Relaxed point defects in Ba8BiW3Zn4O24 (Pm-3m)

Each is one defect in a periodic cell, named by the atoms that it adds and removes. Nearby atoms may have rearranged, and its site needn't be the most stable one. Unless it was free, the lattice is the bulk crystal's, which may come from another functional.

One O vacancy (Ba16Bi2O47W6Zn8), relaxed in r2SCAN:
79
Lattice="8.1711 8.1711 0 8.1711 0 8.1711 -16.3421 -16.3421 -16.3421" pbc="T T T"
Ba -6.148 -6.188 -14.238
O -10.13 -12.257 -12.265
W -8.176 -12.257 -12.26
O -8.194 -10.334 -12.265
O -6.016 -8.171 -12.257
W -4.089 -8.171 -12.257
O -4.088 -6.231 -12.253
O -8.154 -12.257 -10.329
Ba -6.148 -10.154 -10.275
O -4.089 -8.182 -10.335
Ba -2.058 -6.129 -10.226
O -8.052 -14.2 -8.171
O -4.357 -10.45 -8.171
O -8.052 -10.313 -8.171
O -2.11 -8.168 -8.171
Bi -0.005 -8.16 -8.171
O -6.094 -8.121 -8.171
Zn -4.109 -8.093 -8.171
O -4.097 -5.998 -8.171
O -2.192 -4.086 -8.171
Zn -0.22 -4.086 -8.171
Bi -0.005 -0.011 -8.171
O -4.24 -12.257 -6.306
Ba -2.002 -10.153 -6.069
O -0.026 -8.155 -6.086
Ba -2.058 -6.129 -6.116
Ba 2.023 -1.983 -6.067
O -4.089 -8.182 -6.007
O 0.018 -4.086 -6.013
O -2.169 -8.171 -4.086
Zn -0.003 -8.171 -4.086
O -4.088 -6.231 -4.089
O -0.023 -6.009 -4.077
O -1.959 -4.086 -4.077
W -0.005 -4.086 -4.083
O 1.924 -4.086 -4.072
O -0.023 -2.162 -4.077
O 4.083 -1.94 -4.082
O 2.155 0 -4.086
W 4.082 0 -4.086
Zn 4.067 -4.086 -4.039
O -0.02 -4.086 -2.165
O 4.082 0.011 -2.164
O -0.026 -8.187 -2.085
Ba -2.002 -6.189 -2.102
Ba 6.113 -2.042 -2.055
Ba 2.023 1.983 -2.104
Ba 2.025 -6.132 -2.04
Ba 2.025 -2.039 -2.04
O 4.066 -4.086 -1.934
Zn 0.103 -4.086 0
O 2.149 -4.086 0
W 4.055 -4.086 0
O 4.074 -2.173 0
O 2.077 -0.051 0
Zn 4.062 -0.078 0
O 6.061 -0.003 0
O 8.125 2.087 0
O 3.814 2.279 0
W 4.283 4.086 0
O 6.062 4.086 0
O 8.125 6.085 0
O 4.066 -4.086 1.934
Ba 10.196 2.039 2.04
Ba 10.196 6.132 2.04
Ba 6.113 -2.042 2.055
O 8.145 -0.016 2.085
Ba 6.169 1.982 2.102
O 4.082 0.011 2.164
O 8.151 4.086 2.165
Zn 4.067 -4.086 4.039
O 4.083 -1.94 4.082
O 6.002 0 4.086
Zn 8.168 0 4.086
O 8.148 2.162 4.077
O 10.095 4.086 4.072
Ba 6.169 -1.982 6.069
O 8.145 0.016 6.086
O 12.102 4.086 6.306
